Relaxed structures: BaLaI5

In BaLaI5, a fraction x of the Ba atoms was replaced by Sr. Every composition used one cell of 14 atoms with 2 of these sites, and the atoms and the lattice relaxed.

BaLaI5 (C2/c), relaxed in r2SCAN (our DFT code):
{"group": "C2/c", "cell": {"a": 6.465, "b": 22.36, "c": 7.973, "beta": 93.8}, "sites": [["Ba", "4e", 0, 0.1737, 0.75], ["I", "4e", 0, 0.1309, 0.25], ["I", "8f", 0.0024, 0.3063, 0.4931], ["I", "8f", 0.2475, 0.4648, 0.1037], ["La", "4e", 0, 0.4209, 0.75]]}

BaLaI5 (C2/c), relaxed in AM05 (SIESTA):
{"group": "C2/c", "cell": {"a": 6.371, "b": 22.184, "c": 7.881, "beta": 93.22}, "sites": [["Ba", "4e", 0, 0.1739, 0.75], ["I", "4e", 0, 0.1331, 0.25], ["I", "8f", 0.0024, 0.3064, 0.4921], ["I", "8f", 0.2479, 0.0347, 0.8994], ["La", "4e", 0, 0.4212, 0.75]]}

BaSrLa2I10 (C2), unstable to distortion according to a learned potential, relaxed in PBEsol (our DFT code):
{"group": "C2", "cell": {"a": 6.278, "b": 21.722, "c": 7.792, "beta": 93.89}, "sites": [["Ba", "2a", 0, 0.8255, 0], ["I", "2a", 0, 0.1328, 0], ["I", "2b", 0, 0.8682, 0.5], ["I", "4c", 0.0019, 0.6946, 0.2628], ["I", "4c", 0.0031, 0.3028, 0.2443], ["I", "4c", 0.2476, 0.0374, 0.6432], ["I", "4c", 0.2491, 0.4641, 0.8547], ["La", "2a", 0, 0.5804, 0], ["La", "2b", 0, 0.4206, 0.5], ["Sr", "2b", 0, 0.1747, 0.5]]}

BaSrLa2I10 (C2), unstable to distortion according to a learned potential, relaxed in AM05 (SIESTA):
{"group": "C2", "cell": {"a": 6.339, "b": 21.995, "c": 7.868, "beta": 93.63}, "sites": [["Ba", "2a", 0, 0.8249, 0], ["I", "2a", 0, 0.134, 0], ["I", "2b", 0, 0.8671, 0.5], ["I", "4c", 0.0015, 0.6938, 0.262], ["I", "4c", 0.0023, 0.3036, 0.2452], ["I", "4c", 0.2459, 0.0367, 0.6461], ["I", "4c", 0.2493, 0.9646, 0.1479], ["La", "2a", 0, 0.5797, 0], ["La", "2b", 0, 0.4214, 0.5], ["Sr", "2b", 0, 0.1755, 0.5]]}

SrLaI5 (C2/c), unstable to distortion according to a learned potential, relaxed in r2SCAN (our DFT code):
{"group": "C2/c", "cell": {"a": 6.438, "b": 21.942, "c": 7.931, "beta": 95.37}, "sites": [["I", "4e", 0, 0.1306, 0.25], ["I", "8f", 0.0035, 0.3027, 0.0071], ["I", "8f", 0.2469, 0.4616, 0.1103], ["La", "4e", 0, 0.4198, 0.75], ["Sr", "4e", 0, 0.1764, 0.75]]}

SrLaI5 (C2/c), unstable to distortion according to a learned potential, relaxed in PBEsol (our DFT code):
{"group": "C2/c", "cell": {"a": 6.264, "b": 21.519, "c": 7.776, "beta": 94.49}, "sites": [["I", "4e", 0, 0.1322, 0.25], ["I", "8f", 0.0018, 0.3026, 0.0096], ["I", "8f", 0.2494, 0.0381, 0.8912], ["La", "4e", 0, 0.4197, 0.75], ["Sr", "4e", 0, 0.1758, 0.75]]}

SrLaI5 (C2/c), unstable to distortion according to a learned potential, relaxed in AM05 (SIESTA):
{"group": "C2/c", "cell": {"a": 6.321, "b": 21.799, "c": 7.844, "beta": 94.15}, "sites": [["I", "4e", 0, 0.1336, 0.25], ["I", "8f", 0.0017, 0.3034, 0.0089], ["I", "8f", 0.2475, 0.0374, 0.8941], ["La", "4e", 0, 0.4204, 0.75], ["Sr", "4e", 0, 0.1766, 0.75]]}
